Relaxed structures: R-3m CdCl2(0001) on P-31m CaSb2O6(10-11)

8 cells of CdCl2(0001) on 3 of CaSb2O6(10-11), with [5-4-10] along [1-10-1]; the film is strained by +2.6% and +1.5% in the plane and −2.0% along its normal. The learned potential PET-MAD placed the film on the substrate, for up to three pairs of terminations. DFT then relaxed up to 6 Å on each side of the interface, with the rest of the substrate held and the rest of the film rigid, and the same atoms of each slab alone.

The interface (18 Ca, 32 Cd, 64 Cl, 108 O and 36 Sb atoms), relaxed in r2SCAN+rVV10:
258
Lattice="7.8793 6.7519 0 -7.8793 6.7519 0 0 0 56" pbc="T T F"
O -1.555 1.977 7.383
O -4.181 8.729 7.383
O 1.072 8.729 7.383
O -3.272 5.963 7.522
O 1.981 5.963 7.522
O -0.646 12.715 7.522
Sb -0.069 0.883 8.11
O 0.946 2.647 8.139
Sb -2.696 7.635 8.11
Sb 2.557 7.635 8.11
O -1.68 9.399 8.139
O 3.573 9.399 8.139
Ca -5.099 4.924 8.514
Ca 0.154 4.924 8.514
Ca 5.407 4.924 8.514
O -6.157 7.044 8.749
O -0.904 7.044 8.749
O 4.349 7.044 8.749
Sb -5.247 8.829 9.025
Sb 0.006 8.829 9.025
Sb 5.259 8.829 9.025
O -1.926 3.91 9.45
O 3.327 3.91 9.45
O 0.701 10.662 9.45
O -1.004 1.152 9.814
O -3.63 7.904 9.814
O 1.623 7.904 9.814
O -4.286 5.018 10.697
O 0.967 5.018 10.697
O -1.66 11.77 10.697
O 1.895 2.295 10.88
O -0.731 9.047 10.88
O 4.522 9.047 10.88
Sb -2.622 4.1 11.308
Sb 2.631 4.1 11.308
Sb 0.005 10.852 11.308
O -1.665 5.831 11.595
O 3.588 5.831 11.595
O 0.962 12.583 11.595
Ca 0.007 1.252 11.914
Ca -2.62 8.004 11.914
Ca 2.633 8.004 11.914
O -0.967 3.405 12.175
O -3.594 10.157 12.175
O 1.659 10.157 12.175
Sb -5.253 5.131 12.441
Sb 0 5.131 12.441
Sb 5.253 5.131 12.441
O -4.559 6.959 12.826
O 0.694 6.959 12.826
O 5.947 6.959 12.826
O -3.593 4.218 13.06
O 1.66 4.218 13.06
O -0.966 10.97 13.06
O 0.966 1.334 14.063
O -1.66 8.086 14.063
O 3.593 8.086 14.063
O -5.947 5.346 14.297
O -0.694 5.346 14.297
O 4.559 5.346 14.297
Sb -5.253 7.174 14.682
Sb 0 7.174 14.682
Sb 5.253 7.174 14.682
O -1.66 2.144 14.951
O -4.287 8.896 14.951
O 0.966 8.896 14.951
Ca -2.626 4.309 15.242
Ca 2.626 4.309 15.242
Ca 0 11.061 15.242
O -3.593 6.473 15.534
O 1.66 6.473 15.534
O 6.913 6.473 15.534
Sb 0 1.444 15.803
Sb -2.626 8.196 15.803
Sb 2.626 8.196 15.803
O 0.694 3.272 16.188
O -1.933 10.024 16.188
O 3.32 10.024 16.188
O -6.219 7.283 16.422
O -0.966 7.283 16.422
O 4.287 7.283 16.422
O -1.66 4.399 17.425
O 3.593 4.399 17.425
O 0.966 11.151 17.425
O -0.694 1.659 17.659
O -3.32 8.411 17.659
O 1.932 8.411 17.659
Sb 0 3.487 18.044
Sb -2.627 10.239 18.044
Sb 2.626 10.239 18.044
O -4.287 5.209 18.313
O 0.966 5.209 18.313
O -1.66 11.961 18.313
Ca -5.253 7.374 18.604
Ca 0 7.374 18.604
Ca 5.253 7.374 18.604
O 1.66 2.787 18.895
O -0.966 9.538 18.895
O 4.287 9.539 18.895
Sb -2.626 4.509 19.164
Sb 2.626 4.509 19.164
Sb 0 11.261 19.164
O -7.185 6.337 19.55
O -1.933 6.337 19.55
O 3.32 6.337 19.55
O -0.966 3.596 19.783
O -3.593 10.348 19.783
O 1.66 10.348 19.783
O -4.287 7.464 20.786
O 0.966 7.464 20.786
O 6.219 7.464 20.786
O -3.32 4.724 21.02
O 1.932 4.724 21.02
O -0.694 11.476 21.02
Sb -2.624 6.551 21.405
Sb 2.631 6.551 21.406
Sb -0.002 13.302 21.408
O 0.972 1.512 21.672
O -1.652 8.27 21.662
O 3.593 8.279 21.671
Ca -0.007 3.672 21.927
Ca -2.644 10.423 21.915
Ca 2.631 10.437 21.952
O -0.963 5.845 22.245
O -6.221 5.842 22.255
O 4.294 5.864 22.263
Sb -5.255 7.566 22.535
Sb 0.002 7.567 22.522
Sb 5.248 7.595 22.536
O -1.95 2.677 22.935
O -4.546 9.383 22.937
O 0.738 9.384 22.933
O 1.666 6.662 23.14
O -3.582 6.664 23.151
O 6.913 6.695 23.154
O 0.958 3.751 24.03
O -1.611 10.528 23.987
O -4.287 3.833 24.161
O -5.933 7.747 24.393
O -0.692 7.769 24.362
O 4.538 7.821 24.395
Sb -2.642 2.891 24.797
Sb 2.589 2.853 24.781
Sb 0.007 9.599 24.77
O 3.525 4.614 25.048
O -1.739 4.647 25.102
O 0.909 11.383 25.135
Ca 2.509 6.732 25.331
Ca -2.698 6.811 25.342
Ca 7.717 6.781 25.369
O 1.691 8.99 25.642
O -0.988 2.271 25.659
O -3.6 9.025 25.656
Sb -2.564 10.762 25.683
Sb 0.047 4.034 25.764
Sb 2.627 10.756 25.867
O 0.698 5.713 26.209
O 5.895 5.679 26.243
O 1.522 2.891 26.418
O -1.08 9.642 26.378
O -4.588 5.694 26.455
O 4.212 9.724 26.535
Cl 0.473 0.445 28.318
Cl -0.99 3.995 28.291
Cl -2.86 7.594 28.337
Cl 1.913 10.524 28.384
Cd -5.024 6.289 28.579
Cl 4.381 7.128 28.592
Cd 4.534 9.597 28.807
Cl 2.686 4.096 28.852
Cl 0.596 7.44 28.863
Cl -1.522 10.703 29.022
Cd 0.736 2.712 29.906
Cd -1.339 6.189 30.001
Cd 6.492 6.194 30.238
Cd 2.484 6.296 30.334
Cl -3.521 4.863 30.431
Cd -3.411 9.656 30.39
Cd 0.431 9.539 30.541
Cl -1.402 1.834 31.046
Cl -5.283 8.057 31.011
Cl 0.457 4.947 31.437
Cl 2.596 8.57 31.472
Cl 0.565 11.868 31.502
Cl -1.57 8.257 31.644
Cl 4.451 5.188 31.695
Cl 0.511 2.776 34.363
Cl -5.399 6.152 34.363
Cl -1.459 6.152 34.363
Cl 2.481 6.152 34.363
Cl 6.42 6.152 34.363
Cl -3.429 9.528 34.363
Cl 0.511 9.528 34.363
Cl 4.45 9.528 34.363
Cd -1.46 1.653 35.762
Cd -3.43 5.029 35.762
Cd 0.51 5.029 35.762
Cd 4.45 5.029 35.762
Cd -5.399 8.405 35.762
Cd -1.46 8.405 35.762
Cd 2.48 8.405 35.762
Cd 0.51 11.78 35.762
Cl 0.51 0.529 37.16
Cl -1.459 3.905 37.16
Cl 2.48 3.905 37.16
Cl -3.429 7.281 37.16
Cl 0.51 7.281 37.16
Cl 4.45 7.281 37.16
Cl -1.459 10.657 37.16
Cl 2.48 10.657 37.16
Cl -1.459 1.651 40.042
Cl -3.429 5.026 40.042
Cl 0.511 5.027 40.042
Cl 4.45 5.027 40.042
Cl -5.399 8.402 40.042
Cl -1.459 8.402 40.042
Cl 2.481 8.402 40.042
Cl 0.511 11.778 40.042
Cd 0.51 0.527 41.441
Cd -1.46 3.903 41.441
Cd 2.48 3.903 41.441
Cd -3.43 7.279 41.441
Cd 0.51 7.279 41.441
Cd 4.45 7.279 41.441
Cd -1.46 10.655 41.441
Cd 2.48 10.655 41.441
Cl 0.51 2.779 42.839
Cl -5.399 6.155 42.839
Cl -1.459 6.155 42.839
Cl 2.48 6.155 42.839
Cl 6.42 6.155 42.839
Cl -3.429 9.531 42.839
Cl 0.51 9.531 42.839
Cl 4.45 9.531 42.839
Cl 0.503 0.504 45.788
Cl -1.466 3.88 45.788
Cl 2.473 3.88 45.788
Cl -3.436 7.256 45.788
Cl 0.503 7.256 45.788
Cl 4.443 7.256 45.788
Cl -1.466 10.632 45.788
Cl 2.473 10.632 45.788
Cd 0.503 2.757 47.183
Cd -5.407 6.133 47.183
Cd -1.467 6.133 47.183
Cd 2.473 6.133 47.183
Cd 6.412 6.133 47.183
Cd -3.437 9.509 47.183
Cd 0.503 9.509 47.183
Cd 4.443 9.509 47.183
Cl -1.467 1.631 48.582
Cl -3.437 5.007 48.582
Cl 0.503 5.007 48.582
Cl 4.442 5.007 48.582
Cl -5.407 8.383 48.582
Cl -1.467 8.383 48.582
Cl 2.472 8.383 48.582
Cl 0.503 11.759 48.582

The strained slab of R-3m CdCl2(0001) alone (32 Cd and 64 Cl atoms), relaxed in r2SCAN+rVV10:
96
Lattice="7.8793 6.7519 0 -7.8793 6.7519 0 0 0 33.6" pbc="T T F"
Cl 0.512 0.552 6.819
Cl -1.458 3.928 6.819
Cl 2.482 3.928 6.819
Cl -3.428 7.304 6.819
Cl 0.512 7.304 6.819
Cl 4.451 7.304 6.819
Cl -1.458 10.68 6.819
Cl 2.482 10.68 6.819
Cd 0.513 2.804 8.222
Cd -5.396 6.18 8.222
Cd -1.457 6.18 8.222
Cd 2.483 6.18 8.222
Cd 6.423 6.18 8.222
Cd -3.426 9.556 8.222
Cd 0.513 9.556 8.222
Cd 4.453 9.556 8.222
Cl -1.457 1.679 9.617
Cl -3.427 5.055 9.617
Cl 0.513 5.055 9.617
Cl 4.452 5.055 9.617
Cl -5.397 8.431 9.617
Cl -1.457 8.431 9.617
Cl 2.482 8.431 9.617
Cl 0.513 11.807 9.617
Cl 0.514 2.783 12.562
Cl -5.395 6.159 12.562
Cl -1.456 6.159 12.562
Cl 2.484 6.159 12.562
Cl 6.424 6.159 12.562
Cl -3.425 9.535 12.562
Cl 0.514 9.535 12.562
Cl 4.454 9.535 12.562
Cd -1.456 1.66 13.961
Cd -3.426 5.036 13.961
Cd 0.514 5.036 13.961
Cd 4.453 5.036 13.961
Cd -5.396 8.412 13.961
Cd -1.456 8.412 13.961
Cd 2.483 8.412 13.961
Cd 0.514 11.788 13.961
Cl 0.514 0.536 15.359
Cl -1.456 3.912 15.359
Cl 2.484 3.912 15.359
Cl -3.426 7.288 15.359
Cl 0.514 7.288 15.359
Cl 4.454 7.288 15.359
Cl -1.456 10.664 15.359
Cl 2.484 10.664 15.359
Cl -1.456 1.658 18.24
Cl -3.425 5.034 18.24
Cl 0.514 5.034 18.24
Cl 4.454 5.034 18.24
Cl -5.395 8.41 18.24
Cl -1.456 8.41 18.24
Cl 2.484 8.41 18.24
Cl 0.514 11.786 18.24
Cd 0.514 0.535 19.639
Cd -1.456 3.911 19.639
Cd 2.483 3.911 19.639
Cd -3.426 7.287 19.639
Cd 0.514 7.287 19.639
Cd 4.453 7.287 19.639
Cd -1.456 10.663 19.639
Cd 2.483 10.663 19.639
Cl 0.514 2.787 21.038
Cl -5.396 6.163 21.038
Cl -1.456 6.163 21.038
Cl 2.484 6.163 21.038
Cl 6.423 6.163 21.038
Cl -3.426 9.539 21.038
Cl 0.514 9.539 21.038
Cl 4.454 9.539 21.038
Cl 0.507 0.511 23.986
Cl -1.463 3.887 23.986
Cl 2.477 3.887 23.986
Cl -3.433 7.263 23.986
Cl 0.507 7.263 23.986
Cl 4.447 7.263 23.986
Cl -1.463 10.639 23.986
Cl 2.477 10.639 23.986
Cd 0.506 2.764 25.382
Cd -5.403 6.14 25.382
Cd -1.464 6.14 25.382
Cd 2.476 6.14 25.382
Cd 6.416 6.14 25.382
Cd -3.433 9.516 25.382
Cd 0.506 9.516 25.382
Cd 4.446 9.516 25.382
Cl -1.464 1.638 26.781
Cl -3.434 5.014 26.781
Cl 0.506 5.014 26.781
Cl 4.446 5.014 26.781
Cl -5.404 8.39 26.781
Cl -1.464 8.39 26.781
Cl 2.476 8.39 26.781
Cl 0.506 11.766 26.781
